Relaxed structures: R-3m B6P(0001) on P63/mmc MoSe2(0001)

1 cell of B6P(0001) on 3 of MoSe2(0001), with [2-1-10] along [1-100]; the film is strained by −4.0% and −4.0% in the plane and +1.8% along its normal. The learned potential PET-MAD placed the film on the substrate, for up to three pairs of terminations. DFT then relaxed up to 6 Å on each side of the interface, with the rest of the substrate held and the rest of the film rigid, and the same atoms of each slab alone.

The interface (60 B, 12 Mo, 10 P and 24 Se atoms), relaxed in r2SCAN+rVV10:
106
Lattice="0 5.733 0 -4.9649 -2.8665 0 0 0 57.6" pbc="T T F"
Se -4.96 0.955 7.046
Se -1.65 0.955 7.046
Se -3.305 3.822 7.046
Mo -4.962 -0.956 8.7
Mo -3.307 1.91 8.7
Mo -1.652 4.777 8.7
Se -4.963 0.954 10.349
Se -1.653 0.954 10.349
Se -3.308 3.821 10.349
Se -1.655 -0.956 13.634
Se -3.31 1.911 13.634
Se 0 1.911 13.634
Mo -3.31 -1.911 15.293
Mo -1.655 0.955 15.293
Mo 0 3.822 15.293
Se -1.655 -0.956 16.953
Se -3.31 1.911 16.953
Se 0 1.911 16.953
Se -3.31 -1.911 20.197
Se -1.655 0.955 20.197
Se 0 3.822 20.197
Mo -1.655 -0.956 21.856
Mo -3.31 1.911 21.856
Mo 0 1.911 21.856
Se -3.31 -1.911 23.516
Se -1.655 0.955 23.516
Se 0 3.822 23.516
Se -1.673 -0.957 26.747
Se -4.951 -0.931 26.743
Se -3.289 1.896 26.75
Mo -1.604 0.962 28.401
Mo -3.324 3.792 28.4
Mo -0.02 3.853 28.4
Se -1.724 -0.975 30.086
Se -4.941 -0.876 30.09
Se -3.248 1.861 30.086
B -2.213 2.073 32.003
B -0.678 2.786 32.006
B -2.062 3.759 32.003
P -4.962 -2.861 32.293
B -0.923 1.433 33.009
B -3.264 2.961 33.008
B -0.77 4.224 33.01
B -2.504 1.542 33.65
B -2.379 4.276 33.65
B -0.074 2.8 33.651
P -3.307 0.006 34.24
B -1.159 1.944 34.707
B -2.704 2.909 34.706
B -1.095 3.765 34.707
B -0.541 0.913 35.927
B -3.907 2.891 35.926
B -0.511 4.817 35.926
P -3.307 0.007 36.441
B -4.194 -1.503 36.987
B -1.556 -0.006 36.986
B -4.172 1.53 36.986
B -0.789 1.351 37.655
B -3.405 2.886 37.654
B -0.766 4.383 37.655
P -1.654 2.874 38.222
B -4.438 -1.944 38.719
B -1.053 0.003 38.719
B -4.432 1.961 38.718
B -3.832 -0.908 39.931
B -2.254 0.011 39.931
B -3.837 0.918 39.929
P -1.653 2.874 40.429
B -2.517 -1.337 40.995
B -4.867 -0.006 40.995
B -2.538 1.364 40.996
B -4.076 -1.35 41.664
B -1.75 0.019 41.664
B -4.099 1.351 41.664
P -4.964 -2.859 42.231
B -2.777 -0.905 42.727
B -4.363 0.003 42.729
B -2.784 0.923 42.728
B -2.177 1.958 43.941
B -0.599 2.878 43.94
B -2.182 3.785 43.939
P -4.963 -2.859 44.438
B -0.862 1.53 45.004
B -3.212 2.86 45.004
B -0.883 4.23 45.005
B -2.421 1.517 45.673
B -0.095 2.886 45.673
B -2.444 4.217 45.673
P -3.309 0.007 46.202
B -1.118 1.957 46.734
B -2.715 2.867 46.735
B -1.129 3.793 46.736
B -0.524 0.918 47.953
B -3.909 2.869 47.957
B -0.527 4.825 47.959
P -3.307 0.009 48.393
B -4.167 -1.484 48.995
B -1.584 0.008 49.002
B -4.171 1.498 49.004
B -0.825 1.442 49.651
B -3.307 2.875 49.656
B -0.829 4.308 49.66
P -1.653 2.871 50.513
B -4.496 -2.047 50.564
B -0.936 0.013 50.578
B -4.499 2.069 50.575

The strained slab of R-3m B6P(0001) alone (60 B and 10 P atoms), relaxed in r2SCAN+rVV10:
70
Lattice="0 5.733 0 -4.9649 -2.8665 0 0 0 32" pbc="T T F"
P -0.004 0.006 6.83
B -2.117 2.081 6.751
B -0.745 2.871 6.751
B -2.115 3.664 6.751
B -0.836 1.442 7.668
B -3.31 2.875 7.668
B -0.832 4.301 7.668
B -2.458 1.496 8.323
B -0.067 2.87 8.323
B -2.454 4.254 8.323
P -3.315 0.007 8.928
B -1.137 1.964 9.371
B -2.708 2.876 9.37
B -1.133 3.78 9.37
B -0.537 0.918 10.593
B -3.914 2.879 10.593
B -0.527 4.823 10.592
P -3.314 0.007 11.117
B -4.2 -1.503 11.655
B -1.563 -0.006 11.655
B -4.178 1.53 11.655
B -0.796 1.351 12.324
B -3.411 2.886 12.323
B -0.772 4.383 12.324
P -1.66 2.874 12.891
B -4.445 -1.944 13.387
B -1.06 0.003 13.388
B -4.438 1.961 13.387
B -3.839 -0.909 14.6
B -2.26 0.011 14.6
B -3.843 0.918 14.598
P -1.659 2.874 15.098
B -2.523 -1.337 15.664
B -4.873 -0.006 15.664
B -2.545 1.363 15.665
B -4.082 -1.35 16.333
B -1.756 0.019 16.332
B -4.106 1.351 16.333
P -0.005 0.008 16.9
B -2.783 -0.906 17.396
B -4.369 0.003 17.397
B -2.79 0.923 17.396
B -2.184 1.958 18.609
B -0.605 2.877 18.609
B -2.188 3.785 18.607
P -0.005 0.007 19.107
B -0.869 1.53 19.673
B -3.218 2.86 19.673
B -0.89 4.23 19.674
B -2.427 1.516 20.342
B -0.101 2.886 20.341
B -2.451 4.217 20.342
P -3.315 0.007 20.87
B -1.125 1.957 21.403
B -2.721 2.867 21.404
B -1.135 3.793 21.405
B -0.53 0.918 22.621
B -3.916 2.869 22.626
B -0.534 4.825 22.628
P -3.313 0.009 23.061
B -4.173 -1.484 23.664
B -1.591 0.008 23.67
B -4.177 1.498 23.673
B -0.831 1.442 24.319
B -3.314 2.874 24.325
B -0.835 4.307 24.328
B -4.503 -2.047 25.233
B -0.943 0.013 25.246
B -4.505 2.068 25.244
P -1.659 2.871 25.182
